Relaxed surfaces of CoRu7 (P-6m2)

Miller indices refer to the conventional cell with roughly a = 5.4 Å, c = 4.2 Å. A slab's termination, or an adsorbate's site, needn't be the most stable one. Unless it was free, the lattice is the bulk crystal's, which may come from another functional.

A (20-21) slab (12 Co and 84 Ru atoms), relaxed in r2SCAN with the first 32 atoms held:
96
Lattice="10.0087 0 0 -2.879 10.3428 0 0 0 24.9615" pbc="T T F"
Co 4.319 1.202 11.283
Ru 9.323 1.203 11.284
Ru 3.599 3.788 11.283
Ru 8.603 3.788 11.283
Co 2.879 6.373 11.283
Ru 7.883 6.374 11.284
Ru 2.159 8.959 11.283
Ru 7.164 8.959 11.283
Ru 1.837 1.865 11.642
Ru 6.8 1.894 11.584
Ru 1.097 4.524 11.642
Ru 6.101 4.483 11.622
Ru 0.397 7.037 11.642
Ru 5.361 7.065 11.584
Ru -0.343 9.695 11.642
Ru 4.661 9.655 11.622
Co 0.754 0.209 13.319
Ru 5.758 0.21 13.32
Ru 0.034 2.796 13.319
Ru 5.038 2.795 13.32
Co -0.686 5.381 13.319
Ru 4.319 5.382 13.32
Ru -1.406 7.967 13.319
Ru 3.599 7.967 13.32
Ru 3.235 0.901 13.621
Ru 1.796 6.073 13.621
Ru 8.281 0.873 13.679
Ru 2.536 3.491 13.659
Ru 7.54 3.531 13.678
Ru 6.841 6.044 13.679
Ru 1.097 8.662 13.659
Ru 6.101 8.703 13.678
Ru 2.118 0.59 7.277
Ru 7.161 0.63 7.307
Co 1.514 3.217 7.307
Ru 6.459 3.163 7.308
Ru 0.679 5.762 7.277
Ru 5.722 5.801 7.307
Ru 5.019 8.334 7.308
Co 0.075 8.389 7.307
Ru -0.335 1.332 7.585
Ru 4.641 1.293 7.574
Ru -1.04 3.859 7.582
Ru 3.974 3.897 7.551
Ru -1.774 6.503 7.585
Ru 3.202 6.464 7.574
Ru -2.479 9.031 7.582
Ru 2.535 9.068 7.551
Ru 2.868 2.181 9.243
Ru 2.142 4.783 9.241
Ru 7.145 4.773 9.229
Ru 1.429 7.352 9.243
Ru 5.706 9.945 9.229
Ru 0.703 9.954 9.241
Co 7.882 2.198 9.26
Co 6.443 7.369 9.26
Ru 1.075 0.299 9.548
Ru 0.332 2.878 9.52
Ru -0.364 5.47 9.548
Ru -1.108 8.05 9.52
Ru 6.084 0.357 9.554
Ru 5.391 2.842 9.554
Ru 4.644 5.528 9.554
Ru 3.951 8.013 9.554
Ru 1.47 1.802 15.381
Ru 6.495 1.806 15.393
Ru 0.747 4.388 15.381
Co 5.747 4.381 15.368
Ru 0.031 6.973 15.381
Ru 5.056 6.977 15.393
Ru -0.693 9.56 15.381
Co 4.307 9.553 15.368
Ru 3.997 2.534 15.74
Ru 8.999 2.504 15.707
Ru 3.288 5.065 15.741
Ru 8.246 5.084 15.676
Ru 2.557 7.705 15.74
Ru 7.56 7.676 15.707
Ru 1.849 10.237 15.741
Ru 6.807 10.256 15.676
Co 2.162 3.378 17.298
Co 0.722 8.549 17.298
Ru 2.867 0.798 17.38
Ru 7.896 0.787 17.357
Ru 7.17 3.405 17.352
Ru 1.427 5.969 17.38
Ru 6.457 5.959 17.357
Ru 5.73 8.576 17.352
Ru 5.434 1.512 17.643
Ru 4.702 4.094 17.64
Ru 3.994 6.683 17.643
Ru 3.263 9.266 17.64
Ru 0.413 1.555 17.676
Ru -0.282 4.061 17.674
Ru -1.026 6.727 17.676
Ru -1.722 9.232 17.674
